Relaxed point defects in Al2SeO6 (Pnnm)

Each is one defect in a periodic cell, named by the atoms that it adds and removes. Nearby atoms may have rearranged, and its site needn't be the most stable one. Unless it was free, the lattice is the bulk crystal's, which may come from another functional.

Se in place of one O atom (Al24O71Se13, charge +2), loosely relaxed in r2SCAN:
108
Lattice="-4.4746 -4.7742 -7.9274 -4.4746 -4.7742 7.9274 -4.4746 9.5484 0" pbc="T T T"
O -5.416 -3.206 -6.626
O -7.991 3.099 -6.555
Al -4.54 -4.832 -6.239
Al -6.706 -2.398 -5.496
Al -6.713 2.365 -5.458
O -5.711 -0.787 -5.275
O -5.773 -5.594 -5.237
O -7.726 0.771 -5.246
O -7.825 5.559 -5.104
Se -6.765 -4.762 -3.961
O -5.836 -3.276 -3.982
O -7.609 -1.504 -3.958
Se -6.7 -0.014 -3.974
O -10.322 1.508 -4
O -5.795 1.496 -3.991
O -3.225 -1.484 -3.93
O -7.579 3.263 -3.934
Se -6.701 4.778 -3.931
O -5.709 -5.53 -2.694
O -7.745 -3.969 -2.681
O -10.176 -0.768 -2.685
O -5.691 -0.781 -2.68
O -7.679 0.79 -2.668
O -5.654 4.009 -2.686
O -3.245 0.786 -2.64
O -7.689 5.556 -2.618
Al -6.715 -7.127 -2.512
Al -6.71 -2.377 -2.469
Al -6.637 2.383 -2.485
Al -2.281 -2.392 -2.421
Al -8.898 -0.017 -1.583
Al -8.944 -4.773 -1.531
Al -4.501 -4.714 -1.547
Al -4.487 -0.001 -1.499
Al -4.449 4.783 -1.504
O -9.812 1.681 -1.442
O -7.892 -6.32 -1.317
O -9.957 -3.159 -1.298
O -5.506 -3.15 -1.3
O -7.934 -1.604 -1.293
O -3.474 -1.603 -1.265
O -5.476 1.613 -1.295
O -7.832 3.234 -1.301
O -3.439 3.164 -1.281
O -5.471 6.427 -1.296
O -5.369 -5.672 -0.06
Se -8.843 2.46 -0.144
Se -8.858 -7.136 0.019
O -9.822 -5.693 -0.014
O -8.058 -3.905 -0.001
Se -8.937 -2.412 -0.014
Se -4.504 -2.382 0.012
O -9.807 -0.856 -0.006
O -5.393 -0.874 0.003
O -0.761 -0.754 -0.01
O -8.1 0.909 0.036
O -3.584 0.88 0.009
Se -4.465 2.391 0.003
O -5.356 3.903 -0.007
O -8.1 5.65 0.012
O -3.58 5.669 0.004
Se -4.473 7.168 0.013
Se -11.629 0.668 0.154
O -10.353 1.511 1.158
O -9.973 -3.152 1.274
O -5.525 -3.172 1.297
O -7.932 -1.622 1.286
O -3.5 -1.607 1.3
O -5.507 1.614 1.28
O -8.065 3.1 1.326
O -3.463 3.165 1.296
O -5.528 6.399 1.26
O -7.948 -6.297 1.358
Al -4.543 -4.773 1.524
Al -8.979 -4.749 1.521
Al -8.889 -0.067 1.547
Al -4.498 0.009 1.512
Al -4.476 4.777 1.514
Al -2.296 -2.403 2.437
Al -6.72 2.368 2.447
Al -6.712 -2.38 2.467
Al -6.845 -7.125 2.571
O -10.209 -0.758 2.642
O -5.729 3.989 2.642
O -5.775 -5.567 2.663
O -7.77 -3.958 2.69
O -5.72 -0.773 2.673
O -7.753 0.783 2.672
O -3.264 0.784 2.659
O -7.758 5.533 2.657
Se -6.719 4.767 3.933
Se -6.792 -4.756 3.951
O -5.831 -3.292 3.974
O -7.609 -1.51 3.972
O -3.178 -1.5 3.973
Se -6.714 -0.011 3.979
O -10.316 1.533 3.95
O -5.826 1.499 3.954
O -7.615 3.262 3.96
O -5.773 -5.607 5.198
O -7.741 5.552 5.236
O -5.698 -0.789 5.264
O -7.712 0.786 5.264
Al -6.684 -2.398 5.506
Al -6.697 2.385 5.458
Al -4.574 -4.86 6.198
O -5.368 -3.231 6.631
O -7.918 3.19 6.625

Se in place of one O atom (Al24O71Se13, charge +4), loosely relaxed in r2SCAN:
108
Lattice="-4.4746 -4.7742 -7.9274 -4.4746 -4.7742 7.9274 -4.4746 9.5484 0" pbc="T T T"
O -5.395 -3.221 -6.654
O -7.942 3.201 -6.625
Al -4.638 -4.869 -6.236
Al -6.715 -2.395 -5.505
Al -6.714 2.372 -5.491
O -5.713 -0.793 -5.278
O -7.721 0.787 -5.263
O -7.767 5.538 -5.343
O -5.798 -5.624 -5.196
Se -6.808 -4.761 -3.959
O -5.835 -3.3 -3.99
O -7.611 -1.502 -3.969
Se -6.7 -0.012 -3.995
O -5.799 1.495 -4
O -7.591 3.264 -3.982
Se -6.691 4.759 -3.974
O -3.241 -1.492 -3.947
O -10.342 1.522 -3.928
O -5.766 -5.572 -2.667
O -7.766 -3.962 -2.689
O -5.71 -0.769 -2.686
O -7.715 0.812 -2.673
O -5.689 4.017 -2.689
O -7.747 5.544 -2.717
Al -6.854 -7.108 -2.565
O -10.167 -0.783 -2.649
O -3.259 0.784 -2.644
Al -6.691 -2.384 -2.487
Al -6.618 2.368 -2.52
Al -2.305 -2.41 -2.436
Al -4.542 -4.709 -1.591
Al -8.825 -0.102 -1.609
Al -8.976 -4.755 -1.531
Al -4.499 0.001 -1.502
Al -4.462 4.787 -1.506
O -7.927 3.183 -1.381
O -7.932 -6.303 -1.322
O -5.519 -3.166 -1.303
O -9.948 -3.144 -1.277
O -7.887 -1.634 -1.288
O -3.493 -1.62 -1.284
O -5.499 1.618 -1.289
O -3.462 3.17 -1.29
O -5.493 6.425 -1.293
O -10.223 1.508 -1.226
Se -8.905 -7.09 -0.001
O -9.868 -5.67 -0.002
O -8.043 -3.93 -0.002
Se -8.894 -2.437 -0.002
Se -4.503 -2.386 -0.001
O -5.395 -0.88 -0.001
O -9.71 -0.833 -0.002
O -0.779 -0.74 -0.002
Se -11.295 0.767 -0.002
O -3.592 0.88 -0.002
O -8.079 0.964 -0.002
Se -4.466 2.396 -0.002
Se -8.671 2.554 -0.002
O -9.816 3.825 -0.002
O -5.37 3.908 -0.002
O -8.119 5.621 -0.002
O -3.578 5.684 -0.002
Se -4.474 7.178 -0.002
O -10.223 1.508 1.222
O -7.934 -6.303 1.321
O -5.519 -3.166 1.299
O -9.948 -3.143 1.273
O -7.886 -1.634 1.284
O -3.493 -1.62 1.281
O -5.499 1.618 1.285
O -3.463 3.17 1.288
O -5.493 6.425 1.289
O -7.928 3.183 1.378
Al -8.976 -4.754 1.528
Al -4.499 0.001 1.499
Al -4.463 4.787 1.503
Al -4.543 -4.709 1.587
Al -8.825 -0.102 1.605
Al -2.306 -2.41 2.433
Al -6.691 -2.384 2.484
Al -6.619 2.368 2.517
Al -6.855 -7.108 2.563
O -10.167 -0.783 2.646
O -3.259 0.783 2.641
O -5.767 -5.572 2.663
O -7.766 -3.962 2.686
O -5.71 -0.77 2.682
O -7.715 0.812 2.67
O -5.69 4.017 2.685
O -7.748 5.544 2.715
O -3.241 -1.492 3.944
O -10.342 1.522 3.924
Se -6.808 -4.761 3.956
O -5.835 -3.3 3.987
O -7.611 -1.503 3.966
Se -6.699 -0.013 3.992
O -5.799 1.495 3.997
O -7.591 3.264 3.979
Se -6.692 4.758 3.97
O -5.798 -5.624 5.192
O -5.712 -0.793 5.275
O -7.72 0.787 5.26
O -7.767 5.538 5.339
Al -6.714 -2.395 5.503
Al -6.713 2.372 5.488
Al -4.637 -4.87 6.232
O -7.942 3.201 6.622
O -5.394 -3.222 6.65

Se in place of one O atom (Al24O71Se13, charge +6), loosely relaxed in r2SCAN:
108
Lattice="-4.4746 -4.7742 -7.9274 -4.4746 -4.7742 7.9274 -4.4746 9.5484 0" pbc="T T T"
O -7.914 3.211 -6.647
O -5.719 -3.247 -6.522
Al -8.886 4.75 -6.321
Al -6.84 2.431 -5.462
Al -6.933 -2.389 -5.365
Al -4.834 0.58 -5.389
O -5.686 -5.544 -5.263
O -7.617 5.589 -5.256
O -5.827 -0.834 -5.187
O -7.782 0.787 -5.22
O -3.073 -1.536 -4.097
O -5.783 1.411 -4.072
Se -6.705 -4.769 -3.989
O -5.858 -3.233 -3.99
O -10.221 1.488 -3.967
O -7.776 -1.526 -3.883
Se -6.899 -0.049 -3.891
O -7.581 3.248 -3.92
Se -6.642 4.739 -3.924
O -3.315 0.727 -2.807
O -5.628 -5.52 -2.716
O -7.726 -3.984 -2.724
O -10.159 -0.801 -2.666
O -5.806 -0.777 -2.654
O -7.658 5.569 -2.699
O -7.754 0.84 -2.643
O -5.678 3.967 -2.643
Al -11.053 2.394 -2.544
Al -6.709 -2.421 -2.428
Al -6.707 2.423 -2.389
Al -6.686 7.138 -2.394
Al -8.999 -4.76 -1.731
Al -4.425 -4.692 -1.615
Al -8.976 -0.019 -1.518
Al -4.509 -0.013 -1.527
Al -4.44 4.78 -1.495
O -7.686 -6.196 -1.292
O -5.456 -3.16 -1.318
O -7.962 -1.645 -1.261
O -3.457 -1.596 -1.334
O -9.942 1.623 -1.25
O -5.491 1.601 -1.326
O -7.985 3.205 -1.253
O -3.447 3.152 -1.299
O -5.451 6.404 -1.277
O -9.928 -3.231 -1.228
O -7.844 -4.045 -0.215
Se -9.571 -7.406 0.005
O -9.744 -5.778 0.026
O -5.478 -5.513 -0.04
Se -4.437 -2.373 -0.023
Se -9.009 -2.323 0.005
O -9.875 -0.857 0.02
O -5.367 -0.896 -0.014
O -0.774 -0.782 -0.043
O -8.003 0.819 0.001
O -3.581 0.885 -0.035
Se -8.843 2.293 -0.003
Se -4.493 2.383 -0.011
O -5.373 3.898 -0.025
O -8.043 5.635 -0.033
O -3.556 5.672 0.019
Se -4.452 7.175 -0.005
O -8.162 -8.309 0.148
Se -7.209 -5.559 0.252
O -7.969 3.188 1.249
O -5.45 -3.184 1.269
O -9.979 -3.146 1.281
O -7.944 -1.677 1.276
O -3.444 -1.609 1.266
O -9.952 1.613 1.26
O -5.497 1.603 1.265
O -3.482 3.175 1.282
O -5.465 6.428 1.278
Al -4.476 -0.008 1.485
Al -4.5 4.785 1.48
Al -8.93 -0.038 1.554
Al -8.818 4.857 1.55
Al -6.609 -2.366 2.408
Al -6.674 2.39 2.446
Al -6.687 7.182 2.43
O -7.605 -4.039 2.535
O -5.624 -5.568 2.612
O -5.705 -0.773 2.648
O -5.705 3.995 2.649
O -10.159 -0.816 2.689
O -3.309 0.745 2.69
O -7.722 0.793 2.651
Al -10.893 2.286 2.655
O -7.673 5.591 2.704
Se -6.64 -4.811 3.942
O -5.802 -3.291 3.944
O -7.634 -1.52 3.877
Se -6.727 -0.002 3.927
O -3.091 -1.519 3.979
O -5.805 1.487 3.973
O -7.595 3.284 3.953
Se -6.662 4.772 3.96
O -10.159 1.446 4.054
O -5.684 -5.598 5.208
O -5.733 -0.857 5.224
Al -6.875 -2.395 5.346
O -7.694 0.755 5.253
O -7.666 5.588 5.302
Al -6.708 2.367 5.446
Al -8.872 4.658 6.285
O -5.621 -3.278 6.497
O -7.873 3.149 6.63

Se in place of one O atom (Al24O71Se13, charge -2), loosely relaxed in r2SCAN:
108
Lattice="-4.4746 -4.7742 -7.9274 -4.4746 -4.7742 7.9274 -4.4746 9.5484 0" pbc="T T T"
O -5.51 -3.183 -6.61
O -7.955 3.165 -6.612
Al -8.914 4.803 -6.42
Al -6.708 -2.397 -5.479
Al -6.739 2.39 -5.476
O -5.728 -0.766 -5.27
O -7.735 0.774 -5.255
O -5.674 -5.536 -5.249
O -7.612 5.486 -5.243
Se -6.708 -4.769 -3.965
O -5.812 -3.264 -3.956
O -7.61 -1.523 -3.968
Se -6.72 -0.015 -3.961
O -5.823 1.483 -3.969
O -3.081 -1.83 -3.88
O -10.297 1.521 -3.944
O -7.592 3.214 -3.948
Se -6.665 4.696 -3.928
O -5.707 -5.554 -2.664
O -7.732 -3.982 -2.681
O -10.197 -0.762 -2.675
O -5.712 -0.788 -2.662
O -7.733 0.774 -2.686
O -3.339 0.857 -2.559
O -5.671 3.908 -2.641
O -7.658 5.468 -2.63
Al -6.75 -7.154 -2.455
Al -6.709 -2.396 -2.445
Al -6.682 2.338 -2.443
Al -6.702 7.155 -2.397
O -8.106 -6.391 -1.53
Al -9.018 -4.753 -1.55
Al -8.971 0.031 -1.539
Al -4.475 -0.006 -1.49
Al -8.911 4.755 -1.528
Al -4.472 4.769 -1.501
O -9.993 -3.11 -1.351
O -7.959 -1.564 -1.35
O -5.479 -3.186 -1.299
O -3.481 -1.616 -1.255
O -9.969 1.628 -1.281
O -7.898 3.124 -1.329
O -3.477 3.178 -1.276
O -5.512 1.582 -1.244
O -5.5 6.335 -1.24
Se -9.063 -7.17 -0.096
O -9.956 -5.592 -0.075
O -8.127 -3.815 -0.076
Se -8.981 -2.323 -0.064
O -12.617 0.8 -0.07
O -8.006 0.859 -0.055
Se -4.485 -2.395 0.018
O -5.384 -0.886 0.011
O -9.862 -0.821 -0.038
O -3.59 0.875 0.047
Se -8.871 2.369 -0.003
Se -4.474 2.382 0.013
O -9.698 3.907 -0.048
O -5.37 3.889 0.021
O -3.583 5.643 0.024
O -8.026 5.674 0.008
Se -4.486 7.149 0.023
O -0.934 -0.933 0.054
Se -7.506 -6.152 1.118
O -10.085 -3.08 1.2
O -7.938 -1.559 1.224
O -7.822 3.16 1.235
O -5.486 -3.185 1.292
O -3.479 -1.6 1.317
O -9.834 1.55 1.321
O -5.475 1.613 1.319
O -3.465 3.167 1.309
O -5.482 6.365 1.33
Al -9.108 -4.578 1.526
Al -8.917 -0.025 1.513
Al -4.49 -0.003 1.535
Al -8.898 4.756 1.513
Al -4.479 4.767 1.52
Al -2.225 -2.365 2.446
Al -6.752 -2.393 2.471
Al -6.692 2.396 2.458
O -5.495 -5.693 2.595
O -7.915 -3.753 2.568
O -10.14 -0.845 2.68
O -5.748 -0.744 2.65
O -7.728 0.817 2.657
O -3.253 0.785 2.679
Al -10.912 2.281 2.718
O -5.693 4.001 2.688
O -7.697 5.569 2.658
O -3.121 -1.495 3.918
O -7.701 -1.42 3.948
Se -6.775 -4.767 4.001
O -5.851 -3.069 3.974
Se -6.751 0.023 3.956
O -5.84 1.529 3.961
O -7.609 3.279 3.954
Se -6.728 4.793 3.966
O -10.128 1.339 4.065
O -5.772 -0.728 5.237
O -7.742 5.545 5.249
O -7.753 0.816 5.266
O -5.676 -5.64 5.381
Al -6.772 -2.385 5.418
Al -6.757 2.405 5.466
Al -4.512 -4.808 6.418
O -5.6 -3.199 6.632
O -7.943 3.147 6.666

Se in place of one O atom (Al24O71Se13, charge -4), loosely relaxed in r2SCAN:
108
Lattice="-4.4746 -4.7742 -7.9274 -4.4746 -4.7742 7.9274 -4.4746 9.5484 0" pbc="T T T"
O -5.49 -3.245 -6.559
O -7.971 3.067 -6.579
Al -8.965 4.745 -6.323
Al -6.675 -2.413 -5.478
Al -6.684 2.347 -5.445
O -5.718 -5.587 -5.251
O -5.686 -0.818 -5.233
O -7.741 0.755 -5.229
O -7.776 5.553 -5.12
O -10.305 1.501 -4.079
O -5.822 -3.267 -3.95
O -7.59 -1.521 -3.993
Se -6.7 -0.012 -3.959
O -7.602 3.246 -3.953
Se -6.717 -4.769 -3.949
O -3.134 -1.506 -3.942
O -5.804 1.499 -3.937
Se -6.71 4.766 -3.927
O -5.689 -5.525 -2.706
O -7.728 -3.973 -2.693
O -10.194 -0.803 -2.707
O -5.669 -0.788 -2.685
O -7.686 0.766 -2.691
O -3.258 0.782 -2.681
O -5.668 3.973 -2.67
O -7.731 5.56 -2.618
Al -11.166 2.39 -2.495
Al -6.745 -2.359 -2.441
Al -2.264 -2.4 -2.427
Al -6.736 2.389 -2.439
O -9.85 1.585 -1.665
Al -8.95 -4.779 -1.534
Al -4.477 -4.777 -1.47
Al -8.944 0.023 -1.498
Al -4.475 0.01 -1.527
Al -4.463 4.765 -1.529
O -7.909 -6.29 -1.409
O -10.04 -3.325 -1.419
O -7.954 -1.562 -1.413
O -7.838 3.284 -1.352
O -5.475 -3.099 -1.311
O -3.456 -1.56 -1.291
O -5.468 1.612 -1.297
O -3.442 3.159 -1.296
O -5.501 6.356 -1.276
Se -8.851 -7.152 -0.002
O -9.825 -5.709 -0.002
O -5.377 -5.378 -0.002
O -8.091 -3.936 -0.002
Se -9.028 -2.438 -0.002
Se -4.487 -2.357 -0.002
O -0.86 -0.886 -0.002
O -5.364 -0.839 -0.002
O -10.166 -0.489 -0.003
Se -11.703 0.681 -0.003
O -7.997 0.713 -0.002
O -3.568 0.882 -0.002
Se -8.911 2.403 -0.002
Se -4.456 2.384 -0.002
O -5.343 3.887 -0.002
O -3.587 5.621 -0.002
O -7.999 5.764 -0.002
Se -4.473 7.135 -0.002
O -5.475 -3.099 1.308
O -3.457 -1.56 1.288
O -5.468 1.612 1.292
O -3.443 3.159 1.293
O -7.838 3.284 1.348
O -5.502 6.357 1.272
O -7.91 -6.289 1.405
O -10.041 -3.324 1.415
O -7.953 -1.561 1.409
Al -8.951 -4.778 1.53
Al -4.477 -4.777 1.466
Al -8.943 0.022 1.494
Al -4.475 0.01 1.522
Al -4.464 4.765 1.525
O -9.85 1.585 1.661
Al -6.746 -2.359 2.438
Al -2.265 -2.4 2.423
Al -6.736 2.388 2.434
Al -11.167 2.391 2.49
O -7.732 5.56 2.614
O -5.69 -5.526 2.701
O -7.729 -3.974 2.689
O -10.194 -0.802 2.702
O -5.668 -0.787 2.681
O -7.686 0.766 2.688
O -3.257 0.782 2.677
O -5.669 3.973 2.666
Se -6.717 -4.769 3.945
O -5.821 -3.268 3.946
O -3.134 -1.505 3.939
O -5.805 1.498 3.933
O -7.601 3.246 3.95
Se -6.71 4.766 3.923
O -7.591 -1.522 3.99
Se -6.7 -0.014 3.955
O -10.306 1.501 4.075
O -7.776 5.552 5.117
O -5.718 -5.588 5.247
O -5.685 -0.817 5.229
O -7.74 0.755 5.226
Al -6.684 2.348 5.441
Al -6.674 -2.412 5.473
Al -8.966 4.746 6.32
O -5.491 -3.247 6.554
O -7.971 3.068 6.576

Se in place of one O atom (Al24O71Se13, charge +3, atomic moments summing to 0.8 μB), loosely relaxed in r2SCAN:
108
Lattice="-4.4746 -4.7742 -7.9274 -4.4746 -4.7742 7.9274 -4.4746 9.5484 0" pbc="T T T"
O -5.425 -3.218 -6.628
O -7.968 3.169 -6.586
Al -4.634 -4.848 -6.221
Al -6.721 -2.396 -5.492
Al -6.705 2.368 -5.468
O -5.714 -0.79 -5.276
O -7.722 0.784 -5.258
O -5.802 -5.618 -5.207
O -7.805 5.546 -5.236
O -5.844 -3.291 -3.983
O -7.612 -1.498 -3.961
Se -6.698 -0.01 -3.982
O -10.331 1.512 -3.978
O -5.792 1.498 -3.995
O -7.579 3.267 -3.962
Se -6.69 4.768 -3.955
Se -6.798 -4.765 -3.948
O -3.231 -1.489 -3.943
O -5.732 -5.541 -2.681
O -7.758 -3.968 -2.673
O -10.166 -0.77 -2.67
O -5.699 -0.775 -2.682
O -7.688 0.803 -2.677
O -5.667 4.017 -2.691
O -7.719 5.554 -2.68
O -3.252 0.784 -2.645
Al -6.741 -7.122 -2.517
Al -6.703 -2.377 -2.474
Al -6.63 2.38 -2.496
Al -2.299 -2.395 -2.436
Al -4.514 -4.713 -1.562
Al -8.865 -0.03 -1.591
Al -8.955 -4.78 -1.523
Al -4.491 0.002 -1.498
Al -4.45 4.786 -1.506
O -9.903 1.63 -1.365
O -7.896 -6.336 -1.304
O -9.955 -3.155 -1.286
O -5.509 -3.154 -1.304
O -7.923 -1.611 -1.29
O -3.48 -1.608 -1.274
O -5.482 1.619 -1.295
O -7.871 3.214 -1.341
O -3.447 3.171 -1.283
O -5.478 6.438 -1.3
Se -8.811 2.476 -0.117
Se -8.875 -7.142 0.016
O -9.829 -5.7 -0.008
O -5.366 -5.688 -0.043
O -8.052 -3.919 -0.001
Se -8.918 -2.428 -0.011
Se -4.503 -2.384 0.007
O -5.394 -0.877 0.001
O -9.773 -0.837 -0.001
O -0.775 -0.734 -0.002
O -8.077 0.923 0.03
O -3.588 0.885 0.007
Se -4.469 2.397 0.001
O -5.359 3.914 -0.007
O -8.099 5.642 0.001
O -3.581 5.692 0.003
Se -4.484 7.181 0.004
Se -11.461 0.619 0.144
O -10.291 1.503 1.184
O -7.947 -6.311 1.345
O -5.518 -3.173 1.296
O -9.963 -3.15 1.271
O -7.913 -1.631 1.281
O -3.498 -1.612 1.295
O -5.505 1.62 1.282
O -8.034 3.115 1.327
O -3.464 3.171 1.293
O -5.511 6.424 1.275
Al -8.978 -4.759 1.524
Al -4.541 -4.763 1.533
Al -4.502 0.008 1.505
Al -4.471 4.783 1.511
Al -8.838 -0.076 1.565
Al -2.318 -2.411 2.446
Al -6.698 -2.383 2.473
Al -6.695 2.372 2.463
Al -6.842 -7.112 2.558
O -10.182 -0.765 2.637
O -5.774 -5.568 2.659
O -7.767 -3.961 2.685
O -5.715 -0.771 2.676
O -7.735 0.795 2.679
O -3.272 0.781 2.659
O -5.722 4.002 2.655
O -7.763 5.533 2.685
O -10.329 1.528 3.927
Se -6.708 4.764 3.95
Se -6.799 -4.758 3.951
O -5.832 -3.296 3.979
O -7.607 -1.503 3.97
O -3.211 -1.504 3.984
Se -6.703 -0.008 3.986
O -5.814 1.502 3.968
O -7.607 3.267 3.973
O -5.781 -5.615 5.192
O -5.701 -0.791 5.271
O -7.711 0.791 5.267
O -7.733 5.55 5.302
Al -6.701 -2.395 5.503
Al -6.696 2.383 5.465
Al -4.612 -4.849 6.206
O -5.392 -3.227 6.636
O -7.92 3.218 6.634

Se in place of one O atom (Al24O71Se13, charge +1, atomic moments summing to 0.8 μB), loosely relaxed in r2SCAN:
108
Lattice="-4.4746 -4.7742 -7.9274 -4.4746 -4.7742 7.9274 -4.4746 9.5484 0" pbc="T T T"
O -5.481 -3.225 -6.572
O -8.006 3.093 -6.545
Al -4.559 -4.794 -6.252
Al -6.708 -2.406 -5.494
Al -6.705 2.361 -5.469
O -5.718 -0.786 -5.267
O -5.768 -5.596 -5.233
O -7.729 0.773 -5.248
O -7.818 5.559 -5.107
Se -6.763 -4.763 -3.959
O -5.838 -3.274 -3.967
O -7.608 -1.504 -3.962
Se -6.699 -0.013 -3.977
O -10.32 1.51 -3.995
O -5.799 1.5 -3.988
O -3.213 -1.495 -3.928
O -7.579 3.26 -3.935
Se -6.704 4.778 -3.937
O -5.695 -5.529 -2.704
O -7.745 -3.964 -2.686
O -10.174 -0.768 -2.675
O -5.688 -0.781 -2.683
O -7.68 0.79 -2.671
O -3.267 0.783 -2.664
O -5.657 4.009 -2.685
O -7.687 5.553 -2.615
Al -6.727 -7.117 -2.498
Al -6.704 -2.381 -2.473
Al -6.645 2.385 -2.484
Al -2.276 -2.391 -2.43
Al -8.886 -0.026 -1.575
Al -8.939 -4.786 -1.536
Al -4.498 -4.721 -1.545
Al -4.485 0 -1.505
Al -4.455 4.787 -1.502
O -7.883 -6.285 -1.365
O -9.812 1.684 -1.448
O -9.939 -3.172 -1.309
O -5.496 -3.151 -1.3
O -7.902 -1.604 -1.309
O -3.47 -1.601 -1.268
O -5.481 1.611 -1.296
O -7.837 3.224 -1.289
O -3.454 3.168 -1.285
O -5.47 6.429 -1.3
O -5.366 -5.657 -0.058
Se -8.866 2.451 -0.127
Se -8.894 -7.112 0.01
O -9.844 -5.639 -0.016
O -8.026 -3.914 -0.004
Se -8.901 -2.431 -0.015
Se -4.498 -2.381 0.011
O -9.78 -0.898 -0.008
O -5.388 -0.873 0.002
O -0.782 -0.759 -0.006
O -8.102 0.896 0.031
O -3.593 0.881 0.008
Se -4.47 2.394 0.002
O -5.365 3.905 -0.004
O -8.09 5.653 0.011
O -3.589 5.674 0.004
Se -4.485 7.177 0.019
Se -11.576 0.574 0.153
O -10.308 1.519 1.166
O -9.954 -3.167 1.284
O -5.516 -3.171 1.295
O -7.902 -1.62 1.301
O -3.496 -1.604 1.299
O -5.511 1.615 1.282
O -8.056 3.103 1.332
O -3.474 3.168 1.299
O -5.538 6.392 1.261
O -7.938 -6.276 1.388
Al -8.974 -4.766 1.519
Al -4.537 -4.775 1.523
Al -8.881 -0.075 1.545
Al -4.497 0.011 1.516
Al -4.481 4.78 1.515
Al -2.291 -2.401 2.442
Al -6.841 -7.122 2.548
Al -6.708 -2.381 2.468
Al -6.723 2.372 2.454
O -10.205 -0.764 2.64
O -5.728 3.991 2.65
O -5.757 -5.566 2.671
O -7.77 -3.956 2.686
O -5.718 -0.77 2.676
O -7.752 0.787 2.676
O -3.281 0.783 2.674
O -7.756 5.534 2.658
Se -6.791 -4.76 3.944
O -10.313 1.53 3.947
Se -6.722 4.771 3.943
O -5.838 -3.289 3.955
O -7.612 -1.507 3.974
O -3.173 -1.505 3.96
Se -6.715 -0.007 3.983
O -5.83 1.506 3.956
O -7.612 3.262 3.969
O -5.766 -5.61 5.191
O -7.737 5.554 5.24
O -5.708 -0.786 5.256
O -7.717 0.793 5.268
Al -6.693 -2.404 5.499
Al -6.692 2.387 5.475
Al -4.602 -4.816 6.214
O -5.457 -3.247 6.563
O -7.921 3.21 6.639

Se in place of one O atom (Al24O71Se13, charge +5, atomic moments summing to 0.9 μB), loosely relaxed in r2SCAN:
108
Lattice="-4.4746 -4.7742 -7.9274 -4.4746 -4.7742 7.9274 -4.4746 9.5484 0" pbc="T T T"
O -7.94 3.214 -6.645
O -5.689 -3.242 -6.516
Al -8.901 4.745 -6.322
Al -6.846 2.437 -5.472
Al -6.914 -2.381 -5.364
O -5.69 -5.543 -5.253
O -7.63 5.606 -5.27
O -5.816 -0.823 -5.187
O -7.796 0.788 -5.204
O -3.067 -1.531 -4.089
Se -6.713 -4.768 -3.976
O -5.862 -3.235 -3.977
O -5.788 1.413 -4.04
O -10.226 1.486 -3.975
O -7.767 -1.524 -3.899
Se -6.892 -0.046 -3.89
O -7.586 3.26 -3.93
Se -6.645 4.749 -3.935
O -3.31 0.735 -2.789
O -5.636 -5.525 -2.705
O -7.724 -3.992 -2.699
O -10.161 -0.792 -2.671
O -5.787 -0.777 -2.663
O -7.664 5.577 -2.707
O -7.75 0.849 -2.65
Al -11.053 2.376 -2.554
O -5.682 3.974 -2.649
Al -6.724 -2.402 -2.415
Al -6.695 2.419 -2.407
Al -6.687 7.15 -2.406
Al -9.011 -4.745 -1.689
Al -4.42 -4.694 -1.617
Al -8.96 -0.018 -1.52
Al -4.508 -0.013 -1.527
Al -4.442 4.781 -1.501
O -7.716 -6.296 -1.319
O -9.968 -3.241 -1.299
O -5.457 -3.16 -1.315
O -7.939 -1.571 -1.314
O -3.458 -1.596 -1.333
O -9.924 1.625 -1.261
O -5.485 1.603 -1.323
O -7.96 3.21 -1.266
O -3.45 3.155 -1.298
O -5.461 6.397 -1.284
O -5.44 -5.565 -0.057
O -7.761 -4.189 -0.148
Se -9.571 -7.423 -0.015
O -9.764 -5.803 0.02
Se -4.443 -2.372 -0.02
Se -8.984 -2.31 0.003
O -5.364 -0.891 -0.011
O -9.853 -0.831 0.013
O -0.814 -0.813 -0.045
O -7.978 0.84 0
O -3.577 0.886 -0.028
Se -8.823 2.302 -0.012
Se -4.49 2.383 -0.009
O -5.37 3.895 -0.022
O -8.047 5.634 -0.032
O -3.567 5.669 0.018
Se -4.466 7.168 -0.007
O -8.2 -8.407 0.087
Se -7.178 -5.687 0.227
O -7.953 3.197 1.25
O -5.448 -3.18 1.273
O -10.068 -3.113 1.346
O -7.918 -1.585 1.339
O -3.443 -1.607 1.268
O -9.936 1.623 1.26
O -5.492 1.605 1.268
O -3.475 3.174 1.283
O -5.474 6.417 1.28
Al -4.476 -0.006 1.492
Al -4.495 4.784 1.486
Al -8.914 -0.032 1.554
Al -8.818 4.857 1.553
Al -6.63 -2.345 2.399
Al -6.677 2.39 2.449
Al -6.689 7.181 2.433
Al -9.328 -4.158 2.513
O -5.631 -5.556 2.605
O -7.621 -4.026 2.565
Al -10.892 2.297 2.645
O -5.703 3.993 2.647
O -10.169 -0.791 2.69
O -5.69 -0.769 2.665
O -7.72 0.809 2.662
O -3.303 0.753 2.693
O -7.674 5.589 2.703
Se -6.65 -4.795 3.944
O -5.805 -3.28 3.942
O -7.633 -1.508 3.898
Se -6.723 0.006 3.932
O -3.093 -1.521 3.974
O -10.167 1.458 4.049
O -5.804 1.493 3.96
O -7.596 3.279 3.954
Se -6.663 4.762 3.961
O -5.68 -5.588 5.205
O -5.726 -0.853 5.233
O -7.709 0.758 5.242
Al -6.87 -2.383 5.345
O -7.671 5.578 5.29
Al -6.695 2.357 5.459
Al -8.869 4.661 6.303
O -5.65 -3.293 6.494
O -7.884 3.148 6.633
